Relaxed surfaces of Ag2Au (Cmcm)

Miller indices refer to the conventional cell with roughly a = 2.9 Å, b = 10.7 Å, c = 13.4 Å. A slab's termination, or an adsorbate's site, needn't be the most stable one. Unless it was free, the lattice is the bulk crystal's, which may come from another functional.

A (001) slab (8 Ag and 4 Au atoms), relaxed in RPBE:
12
Lattice="2.919 0 0 1.4595 5.5268 0 0 0 26.3369" pbc="T T F"
Ag 2.931 3.555 7.266
Au 2.945 0.682 7.477
Ag 1.475 2.383 9.695
Ag 2.95 4.988 9.689
Au 2.939 0.755 11.852
Ag 2.909 3.626 12.173
Ag 1.47 1.901 14.164
Au 1.439 4.772 14.485
Ag 1.429 0.539 16.648
Ag 2.904 3.144 16.642
Au 1.434 4.845 18.86
Ag 1.448 1.972 19.071

A (001) slab with OH added as an adsorbate (24 Ag, 12 Au, 1 H and 1 O atoms), relaxed in RPBE with the first 18 atoms held:
38
Lattice="4.3785 5.5268 0 -4.3785 5.5268 0 0 0 26.3369" pbc="T T F"
Ag 0.012 3.555 6.016
Ag -1.448 9.081 6.016
Ag 1.471 9.081 6.016
Au 0.026 0.682 6.227
Au -1.434 6.209 6.227
Au 1.485 6.209 6.227
Ag -1.444 2.383 8.445
Ag 1.475 2.383 8.445
Ag -2.888 4.988 8.439
Ag 0.031 4.988 8.439
Ag 2.95 4.988 8.439
Ag 0.015 7.91 8.445
Au 0.02 0.755 10.602
Au -1.439 6.281 10.602
Au 1.48 6.281 10.602
Ag -0.01 3.626 10.923
Ag -1.47 9.152 10.923
Ag 1.449 9.152 10.923
Ag -1.456 1.89 12.886
Ag 1.464 1.89 12.886
Ag 0.004 7.426 12.889
Au -1.465 4.835 13.2
Au 1.462 4.835 13.2
Au -0.001 10.366 13.234
Ag 0.001 3.117 15.118
Ag -1.453 8.622 15.175
Ag 1.455 8.622 15.175
Ag -2.892 6.078 15.539
Ag 0 6.062 15.536
Ag 2.891 6.078 15.539
Au -1.463 4.309 17.403
Au 1.463 4.309 17.403
Au 0 9.946 17.397
Ag 0 1.801 17.732
Ag -1.501 7.272 17.878
Ag 1.501 7.272 17.878
O 0 7.172 19.55
H 0 8.005 20.051

A (001) slab with OH added as an adsorbate (24 Ag, 12 Au, 1 H and 1 O atoms), relaxed in RPBE with the first 18 atoms held:
38
Lattice="4.3785 5.5268 0 -4.3785 5.5268 0 0 0 26.3369" pbc="T T F"
Ag 0.012 3.555 6.016
Ag -1.448 9.081 6.016
Ag 1.471 9.081 6.016
Au 0.026 0.682 6.227
Au -1.434 6.209 6.227
Au 1.485 6.209 6.227
Ag -1.444 2.383 8.445
Ag 1.475 2.383 8.445
Ag -2.888 4.988 8.439
Ag 0.031 4.988 8.439
Ag 2.95 4.988 8.439
Ag 0.015 7.91 8.445
Au 0.02 0.755 10.602
Au -1.439 6.281 10.602
Au 1.48 6.281 10.602
Ag -0.01 3.626 10.923
Ag -1.47 9.152 10.923
Ag 1.449 9.152 10.923
Ag -1.452 1.886 12.885
Ag 1.464 1.897 12.887
Ag 0.002 7.413 12.885
Au -1.456 4.833 13.197
Au 1.459 4.828 13.225
Au -0.005 10.36 13.197
Ag 1.461 8.644 15.094
Ag 0.017 3.094 15.19
Ag -1.473 8.621 15.189
Ag -0.008 6.047 15.525
Ag 2.929 6.047 15.524
Ag -2.918 6.067 15.519
Au -1.467 4.303 17.399
Au 0.011 9.83 17.399
Au 1.461 4.51 17.491
Ag 1.461 7.358 17.711
Ag -0.106 1.638 17.831
Ag -1.352 7.166 17.831
O 1.461 2.625 19.161
H 1.466 2.709 20.129

A (001) slab (24 Ag and 12 Au atoms), relaxed in RPBE with the first 18 atoms held:
36
Lattice="4.3785 5.5268 0 -4.3785 5.5268 0 0 0 26.3369" pbc="T T F"
Ag 0.012 3.555 6.016
Ag -1.448 9.081 6.016
Ag 1.471 9.081 6.016
Au 0.026 0.682 6.227
Au -1.434 6.209 6.227
Au 1.485 6.209 6.227
Ag -1.444 2.383 8.445
Ag 1.475 2.383 8.445
Ag -2.888 4.988 8.439
Ag 0.031 4.988 8.439
Ag 2.95 4.988 8.439
Ag 0.015 7.91 8.445
Au 0.02 0.755 10.602
Au -1.439 6.281 10.602
Au 1.48 6.281 10.602
Ag -0.01 3.626 10.923
Ag -1.47 9.152 10.923
Ag 1.449 9.152 10.923
Ag -1.456 1.891 12.884
Ag 1.464 1.891 12.884
Ag 0.004 7.418 12.885
Au -1.462 4.833 13.206
Au 1.458 4.833 13.206
Au -0.002 10.36 13.207
Ag 0.001 3.113 15.138
Ag -1.458 8.639 15.14
Ag 1.46 8.639 15.14
Ag -2.92 6.046 15.518
Ag -0.001 6.047 15.518
Ag 2.918 6.046 15.517
Au -1.46 4.35 17.466
Au 1.459 4.35 17.466
Au 0 9.878 17.466
Ag -0.001 1.787 17.746
Ag -1.46 7.313 17.745
Ag 1.458 7.313 17.745

A (001) slab with O2H added as an adsorbate (24 Ag, 12 Au, 1 H and 2 O atoms), relaxed in RPBE with the first 18 atoms held:
39
Lattice="4.3785 5.5268 0 -4.3785 5.5268 0 0 0 26.3369" pbc="T T F"
Ag 0.012 3.555 6.016
Ag -1.448 9.081 6.016
Ag 1.471 9.081 6.016
Au 0.026 0.682 6.227
Au -1.434 6.209 6.227
Au 1.485 6.209 6.227
Ag -1.444 2.383 8.445
Ag 1.475 2.383 8.445
Ag -2.888 4.988 8.439
Ag 0.031 4.988 8.439
Ag 2.95 4.988 8.439
Ag 0.015 7.91 8.445
Au 0.02 0.755 10.602
Au -1.439 6.281 10.602
Au 1.48 6.281 10.602
Ag -0.01 3.626 10.923
Ag -1.47 9.152 10.923
Ag 1.449 9.152 10.923
Ag -1.454 1.892 12.885
Ag 1.464 1.895 12.891
Ag 0.003 7.418 12.885
Au -1.456 4.834 13.202
Au 1.459 4.838 13.227
Au -0.006 10.36 13.202
Ag 1.461 8.642 15.119
Ag 0.011 3.095 15.177
Ag -1.468 8.621 15.176
Ag -2.918 6.056 15.543
Ag -0.025 6.075 15.529
Ag 2.945 6.075 15.529
Au -1.451 4.303 17.408
Au 1.46 4.423 17.4
Au -0.007 9.83 17.408
Ag 1.461 7.326 17.736
Ag -0.041 1.73 17.858
Ag -1.415 7.257 17.857
O 1.463 1.916 19.576
O -2.915 6.261 20.466
H -2.897 6.718 21.328

A (001) slab with O2H added as an adsorbate (24 Ag, 12 Au, 1 H and 2 O atoms), relaxed in RPBE with the first 18 atoms held:
39
Lattice="4.3785 5.5268 0 -4.3785 5.5268 0 0 0 26.3369" pbc="T T F"
Ag 0.012 3.555 6.016
Ag -1.448 9.081 6.016
Ag 1.471 9.081 6.016
Au 0.026 0.682 6.227
Au -1.434 6.209 6.227
Au 1.485 6.209 6.227
Ag -1.444 2.383 8.445
Ag 1.475 2.383 8.445
Ag -2.888 4.988 8.439
Ag 0.031 4.988 8.439
Ag 2.95 4.988 8.439
Ag 0.015 7.91 8.445
Au 0.02 0.755 10.602
Au -1.439 6.281 10.602
Au 1.48 6.281 10.602
Ag -0.01 3.626 10.923
Ag -1.47 9.152 10.923
Ag 1.449 9.152 10.923
Ag -1.453 1.898 12.893
Ag 1.454 1.898 12.895
Ag 0.01 7.419 12.89
Au -1.454 4.836 13.209
Au 1.462 4.83 13.218
Au -0.003 10.361 13.203
Ag -0.013 3.119 15.212
Ag -1.466 8.614 15.152
Ag 1.472 8.655 15.157
Ag -2.898 6.061 15.531
Ag 0.003 6.056 15.528
Ag 2.938 6.061 15.511
Au 1.465 4.37 17.436
Au -0.015 9.867 17.383
Au -1.454 4.319 17.508
Ag 1.513 7.303 17.74
Ag 0.029 1.757 17.81
Ag -1.379 7.397 17.804
O -1.688 5.905 19.475
O -3.033 6.198 20.005
H -3.283 5.326 20.368

A (001) slab with O2H added as an adsorbate (24 Ag, 12 Au, 1 H and 2 O atoms), relaxed in RPBE with the first 18 atoms held:
39
Lattice="4.3785 5.5268 0 -4.3785 5.5268 0 0 0 26.3369" pbc="T T F"
Ag 0.012 3.555 6.016
Ag -1.448 9.081 6.016
Ag 1.471 9.081 6.016
Au 0.026 0.682 6.227
Au -1.434 6.209 6.227
Au 1.485 6.209 6.227
Ag -1.444 2.383 8.445
Ag 1.475 2.383 8.445
Ag -2.888 4.988 8.439
Ag 0.031 4.988 8.439
Ag 2.95 4.988 8.439
Ag 0.015 7.91 8.445
Au 0.02 0.755 10.602
Au -1.439 6.281 10.602
Au 1.48 6.281 10.602
Ag -0.01 3.626 10.923
Ag -1.47 9.152 10.923
Ag 1.449 9.152 10.923
Ag -1.453 1.885 12.894
Ag 1.462 1.901 12.888
Ag 0 7.417 12.886
Au -1.458 4.836 13.2
Au 1.461 4.829 13.222
Au -0.003 10.364 13.205
Ag 1.459 8.643 15.11
Ag 0.005 3.103 15.188
Ag -1.47 8.638 15.182
Ag 0.013 6.044 15.521
Ag -2.917 6.08 15.515
Ag 2.929 6.045 15.56
Au -1.493 4.359 17.4
Au 0.013 9.86 17.429
Au 1.459 4.446 17.511
Ag 1.49 7.354 17.729
Ag -0.01 1.712 17.82
Ag -1.361 7.249 17.776
O 0.928 3.04 19.474
O -2.281 7.84 20.044
H -1.808 8.579 20.475

A (001) slab with O2H added as an adsorbate (24 Ag, 12 Au, 1 H and 2 O atoms), relaxed in RPBE with the first 18 atoms held:
39
Lattice="4.3785 5.5268 0 -4.3785 5.5268 0 0 0 26.3369" pbc="T T F"
Ag 0.012 3.555 6.016
Ag -1.448 9.081 6.016
Ag 1.471 9.081 6.016
Au 0.026 0.682 6.227
Au -1.434 6.209 6.227
Au 1.485 6.209 6.227
Ag -1.444 2.383 8.445
Ag 1.475 2.383 8.445
Ag -2.888 4.988 8.439
Ag 0.031 4.988 8.439
Ag 2.95 4.988 8.439
Ag 0.015 7.91 8.445
Au 0.02 0.755 10.602
Au -1.439 6.281 10.602
Au 1.48 6.281 10.602
Ag -0.01 3.626 10.923
Ag -1.47 9.152 10.923
Ag 1.449 9.152 10.923
Ag -1.46 1.887 12.895
Ag 1.472 1.892 12.896
Ag 0.004 7.416 12.889
Au -1.457 4.824 13.207
Au 1.455 4.824 13.215
Au -0.003 10.358 13.205
Ag 0.003 3.073 15.165
Ag -1.443 8.644 15.185
Ag 1.45 8.639 15.165
Ag -2.93 6.038 15.527
Ag -0.002 6.042 15.508
Ag 2.934 6.043 15.541
Au -1.447 4.335 17.414
Au 1.448 4.35 17.434
Au -0.014 9.787 17.497
Ag 1.447 7.276 17.744
Ag -0.01 1.868 17.839
Ag -1.469 7.262 17.762
O -3.956 5.725 19.339
O 3.838 5.739 20.455
H -0.062 10.703 21.094
